Relaxed surfaces of Ag2CdSnS4 (I-42m)

Miller indices refer to the conventional cell with roughly a = 5.8 Å, c = 11.9 Å. A slab's termination, or an adsorbate's site, needn't be the most stable one. Unless it was free, the lattice is the bulk crystal's, which may come from another functional.

A (001) slab (6 Ag, 3 Cd, 12 S and 3 Sn atoms), relaxed in r2SCAN:
24
Lattice="5.7372 0 0 0 5.7372 0 0 0 32.3151" pbc="T T F"
Ag 0 2.869 8.391
S 4.185 1.142 8.695
S 1.552 4.595 8.695
Cd 2.869 2.869 10.127
Sn 0 0 10.192
S 1.348 1.416 11.63
S 4.389 4.321 11.63
Ag 2.869 0 13.102
Ag 0 2.869 13.239
S 4.222 1.475 14.711
S 1.515 4.263 14.711
Cd 0 0 16.158
Sn 2.869 2.869 16.158
S 1.515 1.475 17.604
S 4.222 4.263 17.604
Ag 0 2.869 19.076
Ag 2.869 0 19.213
S 4.389 1.416 20.685
S 1.348 4.321 20.685
Sn 0 0 22.123
Cd 2.869 2.869 22.188
S 1.552 1.142 23.62
S 4.185 4.595 23.62
Ag 0 2.869 23.924

A (001) slab (6 Ag, 3 Cd, 12 S and 3 Sn atoms), relaxed in r2SCAN with the first 12 atoms held:
24
Lattice="5.7372 0 0 0 5.7372 0 0 0 30.7748" pbc="T T F"
Ag 2.869 0 11.631
Ag 0 2.869 11.631
S 4.363 1.374 13.172
S 1.374 4.363 13.172
Sn 0 0 14.617
Cd 2.869 2.869 14.617
S 1.374 1.374 16.063
S 4.363 4.363 16.063
Ag 2.869 0 17.603
Ag 0 2.869 17.603
S 4.243 1.494 19.143
S 1.494 4.243 19.143
S 4.231 1.506 7.287
S 1.506 4.231 7.287
Cd 0 0 8.609
Sn 2.869 2.869 8.667
S 1.489 1.489 10.187
S 4.249 4.249 10.187
Cd 0 0 20.507
Sn 2.869 2.869 20.648
S 1.397 1.397 22.194
S 4.341 4.341 22.194
Ag 2.869 0 23.359
Ag 0 2.869 23.359
